Relaxed crystal structures

SrLuReH6 (F-43m), relaxed in r2SCAN:
{"group": "F-43m", "cell": {"a": 7.272}, "sites": [["Re", "4a", 0, 0, 0], ["Lu", "4c", 0.25, 0.25, 0.25], ["Sr", "4d", 0.75, 0.75, 0.75], ["H", "24f", 0.2436, 0, 0]]}

SrLuTcH6 (F-43m), relaxed in r2SCAN:
{"group": "F-43m", "cell": {"a": 7.239}, "sites": [["Tc", "4a", 0, 0, 0], ["Lu", "4c", 0.25, 0.25, 0.25], ["Sr", "4d", 0.75, 0.75, 0.75], ["H", "24f", 0.2443, 0, 0]]}

SrLuRuH5 (Imm2), relaxed in r2SCAN:
{"group": "Imm2", "cell": {"a": 5.138, "b": 4.956, "c": 7.376}, "sites": [["Ru", "2a", 0, 0, 0], ["Lu", "2b", 0, 0.5, 0.2391], ["Sr", "2b", 0, 0.5, 0.7389], ["H", "8e", 0.2386, 0.2406, 0.9892], ["H", "2a", 0, 0, 0.2394]]}

SrLuTcH6 (P3m1), relaxed in r2SCAN:
{"group": "P3m1", "cell": {"a": 4.858, "c": 5.041}, "sites": [["Tc", "1a", 0, 0, 0], ["Lu", "1b", "1/3", "2/3", 0.1044], ["Sr", "1c", "2/3", "1/3", 0.6314], ["H", "3d", 0.1661, 0.8339, 0.7796], ["H", "3d", 0.8301, 0.1699, 0.2037]]}

SrLaTcH6 (P3m1), relaxed in r2SCAN:
{"group": "P3m1", "cell": {"a": 5.074, "c": 4.617}, "sites": [["Tc", "1a", 0, 0, 0], ["La", "1b", "1/3", "2/3", 0.2367], ["Sr", "1c", "2/3", "1/3", 0.7071], ["H", "3d", 0.1678, 0.8322, 0.7722], ["H", "3d", 0.8325, 0.1675, 0.2173]]}

SrLuOsH7 (P3m1), relaxed in r2SCAN:
{"group": "P3m1", "cell": {"a": 4.758, "c": 5.653}, "sites": [["Os", "1a", 0, 0, 0], ["Lu", "1b", "1/3", "2/3", 0.1174], ["Sr", "1c", "2/3", "1/3", 0.6162], ["H", "3d", 0.1608, 0.8392, 0.812], ["H", "3d", 0.8314, 0.1686, 0.1779], ["H", "1b", "1/3", "2/3", 0.4787]]}

SrLuMoH7 (P3m1), relaxed in r2SCAN:
{"group": "P3m1", "cell": {"a": 5.081, "c": 4.743}, "sites": [["Mo", "1a", 0, 0, 0], ["Lu", "1b", "1/3", "2/3", 0.0912], ["Sr", "1c", "2/3", "1/3", 0.6069], ["H", "3d", 0.1712, 0.8288, 0.7624], ["H", "3d", 0.8102, 0.1898, 0.1321], ["H", "1a", 0, 0, 0.3555]]}

SrLuTcH6 (P63mc), relaxed in r2SCAN:
{"group": "P6_3mc", "cell": {"a": 5.018, "c": 8.501}, "sites": [["Tc", "2b", "1/3", "2/3", 0], ["Lu", "2b", "1/3", "2/3", 0.3944], ["Sr", "2a", 0, 0, 0.1516], ["H", "6c", 0.5015, 0.4985, 0.1139], ["H", "6c", 0.1628, 0.8372, 0.8861]]}

SrLuTcH6 (R3m), relaxed in r2SCAN:
{"group": "R3m", "cell": {"a": 4.924, "c": 28.832}, "sites": [["Tc", "3a", 0, 0, 0], ["Tc", "3a", 0, 0, 0.169], ["Lu", "3a", 0, 0, 0.6886], ["Lu", "3a", 0, 0, 0.858], ["Sr", "3a", 0, 0, 0.2786], ["Sr", "3a", 0, 0, 0.4446], ["H", "9b", 0.8316, 0.1684, 0.9641], ["H", "9b", 0.1706, 0.8294, 0.0349], ["H", "9b", 0.8301, 0.1699, 0.1322], ["H", "9b", 0.1688, 0.8312, 0.2036]]}

LiSrLuN2 (P3m1), relaxed in r2SCAN:
{"group": "P3m1", "cell": {"a": 3.737, "c": 6.316}, "sites": [["Sr", "1a", 0, 0, 0], ["Lu", "1b", "1/3", "2/3", 0.5651], ["Li", "1c", "2/3", "1/3", 0.3029], ["N", "1b", "1/3", "2/3", 0.2238], ["N", "1c", "2/3", "1/3", 0.6647]]}
